Relaxed structures from a DFT study of the asymmetric 35.4° grain boundary (1 -4 1)/(-11 -4 5) (Σ27) in CsCl-type RhAl

They can include metastable forms and reference structures, such as a clean host or a free molecule. Learned potentials proposed many of the starting structures, and made any amorphous part.

A form of the boundary (128 Al and 128 Rh atoms), relaxed in r2SCAN:
256
Lattice="9.8787 0 0.0004 -4.4903 11.4305 -0.01 -2.1466 -0.0501 30.8821" pbc="T T T"
Rh -2.689 7.089 0.346
Al 2.252 7.092 0.338
Al 4.04 10.903 0.348
Al 0.446 3.275 0.365
Rh 5.386 3.277 0.366
Rh -0.895 10.902 0.356
Rh 4.495 6.027 1.05
Rh -3.589 9.849 1.029
Rh 2.697 2.218 1.071
Al 7.631 2.219 1.075
Al -0.443 6.025 1.052
Al 1.354 9.851 1.051
Al -1.334 8.784 1.745
Rh 3.603 8.785 1.734
Rh 0.007 1.168 1.772
Al 4.944 1.166 1.78
Rh 1.8 4.959 1.753
Al 6.742 4.956 1.768
Rh 7.187 0.119 2.445
Rh 0.914 7.714 2.413
Al 5.868 7.715 2.438
Al 2.25 0.117 2.497
Rh -0.894 3.902 2.466
Al 4.05 3.9 2.491
Rh -1.78 6.64 3.137
Rh 0.013 10.489 3.149
Al 1.35 2.844 3.22
Rh 6.297 2.846 3.2
Al 3.163 6.64 3.154
Al 4.961 10.496 3.157
Rh -2.673 9.424 3.799
Rh 3.609 1.804 3.902
Al 8.55 1.815 3.938
Al 0.478 5.557 3.881
Rh 5.41 5.576 3.858
Al 2.263 9.432 3.851
Al -0.39 8.325 4.494
Rh 4.54 8.35 4.481
Rh 0.908 0.751 4.6
Al 5.845 0.767 4.645
Rh 2.713 4.509 4.583
Al 7.662 4.495 4.634
Al -3.11 7.259 5.244
Rh 1.826 7.277 5.165
Rh 3.635 11.137 5.235
Al -1.279 11.174 5.33
Al 4.976 3.44 5.408
Rh 0.029 3.453 5.363
Rh -0.849 6.206 5.904
Rh 0.947 10.037 5.904
Al 4.095 6.18 5.96
Al -4.043 10.076 5.953
Rh 7.275 2.391 6.145
Al 2.258 2.443 6.159
Rh -1.729 8.992 6.468
Al 3.247 8.975 6.486
Rh 6.366 5.117 6.726
Rh 4.52 1.395 6.814
Al 1.432 5.101 6.778
Al -0.419 1.36 7.064
Rh 5.434 7.995 7.237
Al 6.626 0.241 7.329
Rh 1.781 0.25 7.324
Al 0.431 8.043 7.335
Rh 3.72 4.106 7.485
Al -1.239 4.051 7.581
Rh 2.691 6.936 7.838
Al -2.167 6.963 7.891
Rh 1.258 3.045 8.512
Al 6.121 3.034 8.497
Al -2.672 9.531 8.543
Rh 2.271 9.568 8.548
Rh -0.016 5.9 8.628
Al 4.871 5.928 8.655
Rh 7.879 0.904 9.25
Al 3.073 1.012 9.166
Al 4.613 9.992 9.339
Rh -0.332 10.051 9.418
Al 1.153 7.786 9.859
Rh 6.112 7.75 9.884
Al 3.798 3.532 10.03
Al 0.295 1.318 10.118
Rh -1.151 3.487 10.112
Al -2.351 5.615 10.064
Rh 2.552 5.63 10.093
Rh 5.193 1.414 10.342
Rh -2.958 10.604 10.643
Al 2.001 10.648 10.658
Al -1.512 8.327 10.835
Rh 3.391 8.371 10.933
Al 1.103 3.925 11.123
Rh 6.07 3.997 11.31
Rh -0.159 6.145 11.29
Al 4.707 6.157 11.264
Rh 2.481 1.809 11.523
Al 7.442 1.84 11.531
Al -0.653 11.061 11.706
Rh 4.3 11.064 11.776
Al -4.243 8.873 12.063
Rh 0.68 8.879 12.066
Al 2.079 6.638 12.322
Rh -2.882 6.648 12.356
Al -1.538 4.421 12.499
Rh 3.396 4.41 12.553
Rh -0.17 2.267 12.713
Al 4.75 2.264 12.674
Al 1.154 0.106 12.961
Rh 6.094 0.099 12.983
Rh -1.989 9.346 13.221
Al 2.961 9.348 13.182
Al -0.635 7.153 13.494
Rh 4.302 7.155 13.516
Rh 0.725 4.925 13.724
Al 5.65 4.925 13.67
Al 2.052 2.745 13.894
Rh 7.005 2.741 13.92
Rh 3.414 0.571 14.136
Al 8.358 0.573 14.114
Rh -4.68 9.83 14.396
Al 0.263 9.832 14.392
Al -3.315 7.637 14.64
Rh 1.612 7.651 14.622
Rh -1.977 5.426 14.862
Al 2.961 5.427 14.864
Al -0.617 3.223 15.049
Rh 4.318 3.225 15.077
Rh 0.723 1.047 15.324
Al 5.658 1.049 15.33
Al -2.415 10.305 15.552
Rh 2.52 10.307 15.558
Rh -1.075 8.129 15.805
Al 3.86 8.131 15.833
Al 0.282 5.927 16.019
Rh 5.22 5.927 16.02
Al 6.558 3.717 16.242
Rh 1.631 3.703 16.26
Al 2.98 1.522 16.49
Rh 7.923 1.524 16.487
Rh -0.171 10.783 16.746
Al -5.115 10.781 16.768
Rh -3.762 8.613 16.962
Al 1.191 8.609 16.988
Al -2.407 6.429 17.212
Rh 2.518 6.429 17.158
Rh -1.059 4.199 17.366
Al 3.878 4.201 17.388
Al 0.282 2.006 17.7
Rh 5.232 2.008 17.661
Al 2.089 11.248 17.921
Rh -2.851 11.254 17.899
Al -1.507 9.09 18.209
Rh 3.412 9.087 18.17
Rh -0.153 6.944 18.329
Al 4.781 6.933 18.383
Rh 6.125 4.706 18.526
Al 1.164 4.716 18.56
Rh 2.563 2.475 18.816
Al 7.486 2.481 18.819
Rh -1.058 0.29 19.106
Al 3.896 0.292 19.176
Al -4.199 9.514 19.351
Rh 0.762 9.545 19.36
Al -1.464 5.196 19.618
Rh 3.402 5.209 19.592
Rh -2.827 7.357 19.572
Al 2.14 7.429 19.759
Rh -0.148 2.983 19.949
Al 4.755 3.027 20.047
Al 1.242 0.706 20.224
Rh 6.201 0.75 20.239
Rh -1.95 9.939 20.54
Rh 0.691 5.724 20.789
Al 5.594 5.738 20.818
Rh 4.394 7.867 20.77
Al 2.948 10.035 20.765
Al -0.555 7.822 20.852
Rh -2.869 3.603 20.998
Al 2.09 3.568 21.023
Rh 3.575 1.303 21.464
Al -1.37 1.362 21.543
Rh -4.636 10.45 21.632
Al 0.17 10.342 21.716
Al -1.628 5.426 22.227
Rh 0.972 1.786 22.335
Al 5.915 1.823 22.339
Rh 3.259 5.454 22.254
Al -2.878 8.32 22.385
Rh 1.985 8.309 22.37
Rh 0.552 4.418 23.044
Al 5.41 4.391 22.991
Al 4.482 7.303 23.301
Rh -0.477 7.248 23.397
Al 2.812 3.311 23.547
Rh -2.191 3.359 23.645
Al -3.383 11.113 23.553
Rh 1.462 11.104 23.558
Al 3.662 9.994 23.818
Al 1.811 6.252 24.104
Rh -1.277 9.959 24.068
Rh -3.123 6.237 24.156
Al -0.004 2.379 24.396
Rh 4.972 2.362 24.414
Al 0.985 8.91 24.723
Rh -4.032 8.963 24.737
Al 7.286 1.278 24.929
Al -0.852 5.173 24.922
Rh 2.296 1.317 24.978
Rh 4.092 5.148 24.978
Al -1.733 7.914 25.474
Rh 3.214 7.901 25.519
Rh -0.392 0.217 25.647
Al 4.522 0.18 25.552
Al 6.353 4.095 25.638
Rh 1.417 4.076 25.717
Al -4.419 6.859 26.248
Al -2.602 10.587 26.237
Rh 0.53 6.845 26.299
Rh 2.335 10.602 26.282
Rh -1.298 3.003 26.401
Al 3.633 3.029 26.388
Al -5.307 9.539 26.944
Al 0.98 1.922 27.031
Rh -2.167 5.778 27.024
Al 2.765 5.797 27.001
Rh -0.366 9.549 26.98
Rh 5.916 1.93 27.083
Al -1.718 0.857 27.725
Rh 3.23 0.865 27.733
Al 0.08 4.713 27.728
Rh 5.023 4.714 27.745
Rh -3.054 8.508 27.683
Al 1.893 8.509 27.662
Al -2.625 3.639 28.445
Al -0.807 7.453 28.391
Rh 4.137 7.451 28.416
Rh -3.944 11.235 28.437
Al 0.993 11.237 28.385
Rh 2.328 3.639 28.469
Rh -0.36 2.568 29.148
Al 4.577 2.569 29.137
Al -3.499 6.398 29.114
Rh 1.443 6.395 29.129
Al -1.701 10.188 29.102
Rh 3.236 10.186 29.111
Al 1.889 1.503 29.831
Rh -1.252 5.327 29.832
Al 3.686 5.328 29.83
Al -4.388 9.135 29.807
Rh 0.546 9.136 29.811
Rh 6.832 1.505 29.854
Al -0.797 0.45 30.534
Rh 4.138 0.451 30.526
Al 0.991 4.262 30.544
Rh 5.932 4.265 30.537
Rh -2.143 8.076 30.516
Al 2.797 8.079 30.517

A form of the boundary (140 Al and 140 Rh atoms), relaxed in r2SCAN:
280
Lattice="9.8787 0 0.0007 -4.4903 11.4305 -0.0085 2.4051 0.254 33.6684" pbc="T T T"
Al -0.442 1.375 0.347
Rh 4.495 1.374 0.349
Al 1.35 5.187 0.351
Rh 6.29 5.185 0.353
Rh -1.797 8.997 0.357
Al 3.137 8.997 0.36
Rh 5.386 7.939 1.048
Rh 1.801 0.311 1.053
Al 6.738 0.31 1.054
Al -1.34 4.128 1.05
Rh 3.599 4.128 1.051
Al 0.446 7.939 1.065
Rh 0.911 3.066 1.743
Al 5.85 3.065 1.754
Al -2.243 6.886 1.77
Rh 2.695 6.881 1.752
Al -0.446 10.682 1.774
Rh 4.494 10.687 1.755
Rh 8.098 2.001 2.439
Rh 0.003 5.828 2.441
Al 3.16 1.999 2.456
Al 4.945 5.827 2.472
Al -3.139 9.624 2.479
Rh 1.796 9.624 2.464
Rh 5.397 0.935 3.148
Rh 7.199 4.767 3.141
Al 0.474 0.937 3.168
Al 2.26 4.771 3.174
Rh -0.893 8.575 3.18
Al 4.055 8.571 3.179
Al -0.417 3.701 3.849
Rh 4.519 3.7 3.839
Al 1.349 7.512 3.899
Rh 6.289 7.526 3.858
Rh -1.79 11.302 3.879
Al 3.156 11.299 3.876
Rh 1.832 2.632 4.517
Al 6.79 2.626 4.541
Al -1.334 6.469 4.599
Rh 3.607 6.474 4.559
Al 0.442 10.245 4.647
Rh 5.408 10.251 4.588
Rh 9.022 1.553 5.222
Rh 0.913 5.407 5.232
Al 4.067 1.528 5.263
Al 5.856 5.426 5.273
Rh 2.717 9.181 5.274
Al -2.239 9.201 5.374
Rh 6.309 0.517 5.923
Rh 8.128 4.34 5.897
Al 3.198 4.359 5.937
Rh 0.024 8.116 6.029
Al 1.403 0.431 6.072
Al 4.997 8.206 6.095
Al 0.516 3.235 6.59
Rh 5.469 3.267 6.573
Rh 7.227 7.079 6.688
Al 4.059 10.845 6.743
Al 2.262 7.097 6.809
Rh -0.859 10.795 6.802
Rh 2.745 2.205 7.254
Al 7.762 2.176 7.364
Rh 4.576 6.079 7.357
Al 1.441 9.752 7.417
Al -0.373 6.125 7.568
Rh 6.327 9.775 7.603
Rh 9.948 1.133 8.005
Al 4.911 1.19 8.028
Rh 1.872 4.952 7.955
Al 6.818 4.96 7.984
Rh 3.644 8.704 8.203
Al -1.444 8.559 8.269
Al 4.209 4.007 8.534
Rh -0.725 3.948 8.566
Rh 7.056 0.115 8.665
Rh 0.964 7.756 9.107
Al 5.929 7.538 9.344
Al 1.486 2.749 9.356
Rh 6.43 2.834 9.353
Rh 2.914 0.548 9.503
Al 4.664 10.524 9.45
Al 0.043 10.072 9.707
Al 2.532 5.437 10.207
Rh 7.37 5.444 10.279
Al 8.676 3.028 10.628
Rh 3.776 3.132 10.636
Al 5.244 1.016 10.679
Al -2.811 10.191 10.711
Rh 10.155 0.931 10.791
Al 3.427 8.058 10.783
Al -0.159 5.895 10.922
Rh -1.526 8.078 10.898
Rh 2.194 10.197 10.961
Rh 4.726 5.941 11.289
Rh 1.099 3.717 11.623
Al 6.069 3.734 11.621
Al 2.479 1.424 11.838
Rh 7.414 1.445 11.898
Al 0.727 8.468 12.02
Rh -0.621 10.711 12.041
Rh 5.681 8.543 12.148
Al 4.337 10.713 12.127
Rh 2.037 6.362 12.458
Al 7.012 6.393 12.476
Al 3.407 4.207 12.774
Rh 8.357 4.166 12.815
Al 9.702 1.958 13.029
Rh 4.764 1.934 13.064
Al 1.624 11.15 13.211
Al -1.954 8.97 13.324
Rh -3.299 11.165 13.257
Rh 2.991 8.955 13.419
Rh -0.602 6.819 13.608
Al 4.33 6.81 13.582
Al 0.74 4.651 13.908
Rh 5.679 4.63 13.958
Rh 2.082 2.433 14.183
Al 7.025 2.443 14.158
Al 3.438 0.236 14.39
Rh 8.369 0.241 14.426
Rh 0.289 9.471 14.561
Al 5.231 9.451 14.553
Al 1.634 7.29 14.799
Rh 6.585 7.295 14.827
Rh 2.993 5.105 15.109
Al 7.934 5.123 15.085
Al 4.341 2.922 15.346
Rh 9.278 2.923 15.362
Rh 5.693 0.724 15.575
Al 10.63 0.727 15.564
Al 2.539 9.947 15.746
Rh -2.395 9.952 15.759
Al -1.042 7.768 15.954
Rh 3.896 7.77 15.981
Rh 0.301 5.589 16.25
Al 5.244 5.59 16.253
Al 1.654 3.401 16.503
Rh 6.597 3.4 16.526
Rh 3.001 1.212 16.736
Al 7.938 1.223 16.758
Al -0.142 10.438 16.911
Rh 4.795 10.449 16.932
Rh 1.199 8.26 17.143
Al 6.142 8.26 17.165
Al 2.552 6.071 17.416
Rh 7.495 6.071 17.419
Rh 3.9 3.89 17.688
Al 8.838 3.893 17.715
Al 5.257 1.713 17.923
Rh 10.191 1.709 17.909
Al -2.834 10.934 18.104
Rh 2.103 10.937 18.093
Rh -1.482 8.738 18.306
Al 3.455 8.738 18.323
Al -0.138 6.537 18.583
Rh 4.803 6.555 18.56
Rh 1.211 4.366 18.841
Al 6.162 4.37 18.869
Al 2.565 2.21 19.115
Rh 7.507 2.19 19.107
Rh -0.573 11.42 19.242
Al 4.358 11.425 19.278
Al 0.771 9.218 19.511
Rh 5.714 9.227 19.485
Rh 2.117 7.03 19.71
Al 7.056 7.009 19.76
Rh 8.398 4.841 20.06
Al 3.466 4.85 20.086
Rh 4.805 2.706 20.25
Al 9.75 2.69 20.345
Rh 11.095 0.496 20.412
Al 6.172 0.511 20.458
Al -1.906 9.703 20.639
Rh 3.032 9.727 20.604
Rh -0.561 7.494 20.853
Al 4.389 7.453 20.894
Al 0.784 5.267 21.193
Rh 5.759 5.298 21.211
Al 3.459 0.948 21.541
Rh 2.115 3.118 21.521
Rh 8.417 0.95 21.627
Al 7.069 3.192 21.648
Rh 0.382 10.215 21.771
Al 5.317 10.236 21.83
Al 1.727 7.926 22.048
Rh 6.697 7.943 22.046
Rh 3.07 5.72 22.379
Rh 5.602 1.463 22.707
Al 7.955 5.765 22.747
Rh 9.322 3.582 22.77
Al 4.369 3.602 22.885
Rh -2.359 10.73 22.877
Al 10.607 1.47 22.958
Rh 4.02 8.528 23.032
Al -0.88 8.632 23.041
Al 2.552 10.645 22.99
Rh 0.426 6.217 23.39
Al 5.264 6.223 23.461
Al 7.753 1.589 23.962
Al 3.132 1.137 24.218
Rh 4.882 11.112 24.166
Al 1.867 4.122 24.324
Rh 1.366 8.827 24.315
Al 6.31 8.911 24.312
Rh 6.832 3.905 24.561
Rh 0.74 11.545 25.004
Al 3.587 7.653 25.135
Rh 8.521 7.712 25.102
Al 9.24 3.102 25.4
Rh 4.152 2.956 25.466
Al 2.885 10.47 25.64
Al 0.978 6.701 25.685
Rh 5.924 6.709 25.713
Rh -2.152 10.528 25.664
Rh 1.469 1.885 26.066
Al 8.169 5.535 26.1
Al 6.355 1.908 26.251
Rh 3.22 5.581 26.312
Al 0.034 9.484 26.304
Rh 5.051 9.455 26.415
Al 3.737 0.816 26.926
Rh 8.655 0.865 26.867
Al 5.534 4.564 26.859
Rh 0.569 4.582 26.98
Rh 2.327 8.394 27.095
Al 7.28 8.425 27.078
Al 2.799 3.455 27.574
Rh 7.772 3.544 27.639
Al 6.393 11.23 27.596
Al 4.598 7.301 27.731
Rh 1.487 11.144 27.746
Rh -0.332 7.321 27.772
Al 10.035 2.46 28.294
Rh 5.079 2.48 28.394
Al 1.94 6.234 28.395
Rh 6.883 6.254 28.437
Rh -1.226 10.107 28.446
Al 3.729 10.133 28.406
Al 7.354 1.416 29.021
Rh 2.388 1.409 29.08
Rh 4.189 5.187 29.11
Al 9.13 5.191 29.069
Al 1.006 9.034 29.128
Rh 5.964 9.029 29.151
Al 4.64 0.362 29.792
Rh 9.586 0.359 29.789
Rh 1.507 4.135 29.81
Al 6.447 4.148 29.77
Rh 3.277 7.961 29.829
Al 8.213 7.96 29.82
Al 3.741 3.089 30.489
Rh 8.689 3.085 30.489
Rh 0.597 6.894 30.527
Al 5.536 6.89 30.495
Rh 2.399 10.725 30.521
Al 7.322 10.723 30.501
Rh 6 2.036 31.205
Al 10.935 2.037 31.19
Al 2.851 5.833 31.197
Rh 7.793 5.833 31.227
Rh -0.302 9.659 31.23
Al 4.636 9.662 31.213
Rh 3.302 0.974 31.913
Al 8.242 0.979 31.895
Rh 5.101 4.779 31.916
Al 10.039 4.775 31.898
Al 1.946 8.595 31.915
Rh 6.885 8.594 31.926
Rh 2.41 3.721 32.621
Al 7.35 3.721 32.603
Rh 4.197 7.533 32.618
Al 9.136 7.532 32.618
Rh 5.995 11.349 32.615
Al 1.058 11.35 32.614
Al 4.659 2.663 33.308
Rh 9.593 2.663 33.312
Rh 1.506 6.476 33.316
Al 6.446 6.473 33.317
Rh 3.302 10.287 33.319
Al 8.238 10.285 33.322

A form of the boundary (126 Al and 126 Rh atoms), relaxed in r2SCAN:
252
Lattice="9.8787 0 -0.0094 -4.4903 11.4305 0.0004 0.5931 1.7953 30.3969" pbc="T T T"
Al 0.475 3.265 0.3
Rh 5.397 3.26 0.285
Rh -2.703 7.107 0.361
Al 2.237 7.106 0.402
Rh -0.9 10.905 0.364
Al 4.042 10.905 0.374
Rh 2.706 2.196 1.01
Al 7.654 2.197 1.022
Al -0.435 6.044 1.049
Rh 4.498 6.04 1.062
Rh -3.587 9.842 1.104
Al 1.343 9.842 1.117
Rh 0.022 1.134 1.742
Rh 1.817 4.973 1.69
Al 6.751 4.982 1.735
Al 4.967 1.119 1.755
Al -1.339 8.807 1.841
Rh 3.602 8.799 1.811
Rh -0.845 3.899 2.375
Al 4.099 3.877 2.368
Rh 0.905 7.74 2.514
Al 5.839 7.751 2.54
Al -2.22 11.489 2.52
Rh 2.712 11.501 2.48
Rh 6.315 2.831 3.045
Al 1.382 2.817 3.123
Rh -1.754 6.693 3.139
Al 3.207 6.729 3.227
Rh 0.026 10.444 3.26
Al 4.974 10.432 3.299
Al 8.588 1.74 3.844
Rh 3.643 1.764 3.787
Al 0.453 5.624 3.835
Rh 5.437 5.59 3.8
Rh -2.608 9.379 4.048
Al 2.254 9.432 4.056
Rh 2.767 4.544 4.354
Al 7.736 4.525 4.366
Rh 0.981 0.676 4.618
Al 5.923 0.662 4.663
Rh 4.513 8.384 4.711
Al -0.418 8.349 4.943
Rh 0.048 3.552 5.13
Al 4.926 3.597 5.217
Rh 1.773 7.231 5.235
Al 6.611 7.228 5.227
Rh 3.725 11.096 5.378
Al -1.236 11.042 5.47
Rh 7.181 2.492 5.723
Al 2.326 2.516 5.771
Al 1.834 5.076 6.43
Rh 6.779 5.125 6.435
Rh 1.274 10.043 6.413
Al 6.124 10.035 6.387
Rh 4.478 1.461 6.515
Al 9.365 1.491 6.543
Rh -1.989 7.9 7.131
Al 3.083 8.023 7.052
Al -0.758 5.557 7.219
Rh 4.17 5.626 7.299
Al 5.651 3.351 7.743
Rh 0.734 3.312 7.775
Al 3.807 10.533 7.921
Al 2.149 1.181 7.951
Rh 7.053 1.199 7.982
Al 0.303 8.318 8.007
Rh -1.141 10.483 7.999
Rh 5.205 8.415 8.227
Rh 1.544 6.176 8.517
Al 6.501 6.216 8.539
Al 2.991 3.895 8.716
Rh 7.892 3.938 8.82
Al 1.111 10.926 9.009
Rh 4.339 1.714 9.179
Al 9.205 1.724 9.151
Rh -3.799 10.997 9.201
Al -2.426 8.839 9.416
Rh 2.492 8.81 9.414
Al 3.847 6.632 9.586
Rh -1.078 6.633 9.66
Al 0.256 4.443 9.943
Rh 5.181 4.448 9.952
Rh 1.616 2.217 10.247
Al 6.577 2.206 10.207
Al -1.53 11.42 10.384
Rh 3.404 11.41 10.444
Rh -0.161 9.271 10.606
Al 4.759 9.266 10.562
Al 1.163 7.108 10.835
Rh 6.104 7.1 10.867
Rh 2.509 4.916 11.104
Al 7.459 4.916 11.062
Al 3.862 2.723 11.375
Rh 8.8 2.721 11.405
Rh 0.728 11.928 11.616
Al 5.656 11.924 11.557
Rh -2.867 9.748 11.813
Al 2.059 9.753 11.782
Al -1.515 7.581 11.992
Rh 3.421 7.574 12.026
Rh -0.18 5.4 12.28
Al 4.759 5.402 12.264
Al 1.178 3.208 12.522
Rh 6.11 3.213 12.521
Al 7.456 0.995 12.744
Rh 2.516 0.998 12.76
Al -0.617 10.238 12.95
Rh 4.323 10.235 12.98
Rh 0.729 8.058 13.206
Al 5.663 8.06 13.198
Al 2.076 5.881 13.428
Rh 7.015 5.88 13.441
Rh 3.42 3.693 13.691
Al 8.356 3.697 13.697
Al 4.771 1.492 13.906
Rh 9.706 1.495 13.922
Al -3.313 10.736 14.142
Rh 1.631 10.729 14.158
Rh -1.961 8.544 14.375
Al 2.976 8.545 14.364
Al -0.619 6.368 14.615
Rh 4.322 6.364 14.618
Rh 0.729 4.183 14.852
Al 5.671 4.182 14.852
Al 2.077 1.988 15.087
Rh 7.014 1.991 15.086
Rh -1.061 11.225 15.312
Al 3.876 11.227 15.311
Al 0.282 9.034 15.546
Rh 5.223 9.033 15.546
Al 6.572 6.848 15.783
Rh 1.631 6.852 15.78
Al 2.977 4.671 16.034
Rh 7.913 4.672 16.023
Rh 4.322 2.487 16.24
Al 9.266 2.48 16.256
Rh -3.754 11.72 16.476
Al 1.181 11.723 16.493
Al -2.403 9.518 16.701
Rh 2.532 9.522 16.707
Rh -1.063 7.336 16.957
Al 3.876 7.335 16.97
Al 0.289 5.156 17.2
Rh 5.224 5.158 17.192
Rh 1.629 2.981 17.418
Al 6.569 2.978 17.448
Rh 3.437 12.217 17.638
Al -1.504 12.221 17.654
Rh -0.158 10.002 17.877
Al 4.774 10.008 17.877
Al 1.194 7.814 18.134
Rh 6.133 7.816 18.118
Rh 2.532 5.642 18.372
Al 7.467 5.635 18.406
Al 3.893 3.463 18.617
Rh 8.819 3.467 18.585
Rh 5.225 1.287 18.782
Al 10.175 1.292 18.832
Rh -2.848 10.495 18.993
Al 2.091 10.493 19.023
Al -1.506 8.299 19.336
Rh 3.444 8.3 19.294
Rh -0.151 6.116 19.531
Al 4.789 6.107 19.563
Al 1.194 3.949 19.836
Rh 6.114 3.944 19.792
Rh 2.549 1.806 19.954
Al 7.482 1.795 20.014
Al -0.624 11.009 20.191
Rh 4.336 10.999 20.151
Rh 0.772 8.768 20.446
Al 5.696 8.772 20.455
Rh 7.031 6.583 20.738
Al 2.105 6.583 20.812
Rh 3.461 4.406 20.984
Al 8.378 4.376 20.982
Rh 9.752 2.219 21.197
Al -3.253 11.492 21.247
Rh 1.614 11.502 21.22
Al 4.842 2.29 21.389
Rh -1.939 9.278 21.578
Al 2.961 9.321 21.682
Al -0.549 7 21.859
Rh 4.408 7.04 21.881
Rh 0.748 4.801 22.171
Rh 7.094 2.732 22.399
Al 5.65 4.898 22.391
Rh -1.101 12.017 22.416
Al 3.803 12.035 22.447
Al 2.145 2.683 22.477
Rh 5.219 9.903 22.623
Al 0.301 9.865 22.656
Rh 1.782 7.59 23.099
Al 6.711 7.659 23.179
Al 2.87 5.193 23.346
Rh 7.941 5.315 23.267
Al -3.412 11.724 23.855
Rh 1.474 11.754 23.883
Al -0.172 3.18 24.011
Rh 4.679 3.173 23.985
Rh -0.827 8.09 23.963
Al 4.118 8.139 23.968
Al 3.627 10.699 24.627
Rh -1.229 10.724 24.675
Al 7.188 2.174 24.928
Rh 2.228 2.119 25.02
Al -0.658 5.988 25.171
Rh 4.18 5.984 25.164
Al 1.026 9.619 25.181
Rh 5.904 9.663 25.268
Al 6.37 4.867 25.455
Rh 1.44 4.831 25.687
Al 0.03 12.554 25.736
Rh 4.972 12.54 25.78
Al -1.783 8.691 26.032
Rh 3.186 8.672 26.044
Al 3.699 3.784 26.342
Rh 8.561 3.836 26.35
Rh 0.515 7.626 26.598
Al 5.499 7.591 26.563
Al -2.636 11.476 26.554
Rh 2.31 11.452 26.611
Al 0.979 2.783 27.099
Rh 5.927 2.771 27.138
Al 2.746 6.487 27.171
Rh 7.707 6.523 27.259
Al 4.571 10.399 27.275
Rh -0.362 10.384 27.353
Rh 3.24 1.714 27.918
Al 8.173 1.727 27.878
Al 0.113 5.464 27.858
Rh 5.048 5.475 27.884
Al 1.854 9.339 28.03
Rh 6.797 9.317 28.023
Rh 2.351 4.417 28.587
Al 7.291 4.409 28.557
Al 0.985 12.096 28.643
Al -0.798 8.233 28.663
Rh 4.135 8.243 28.708
Rh 5.931 12.081 28.656
Al 4.61 3.374 29.281
Rh 9.54 3.373 29.294
Rh 1.455 7.176 29.336
Al 6.387 7.172 29.349
Al -1.702 11.019 29.376
Rh 3.247 11.019 29.388
Al 1.91 2.31 30.024
Rh 6.853 2.311 30.034
Al 3.715 6.11 29.996
Rh 8.655 6.108 30.037
Rh 0.555 9.956 30.113
Al 5.477 9.951 30.098
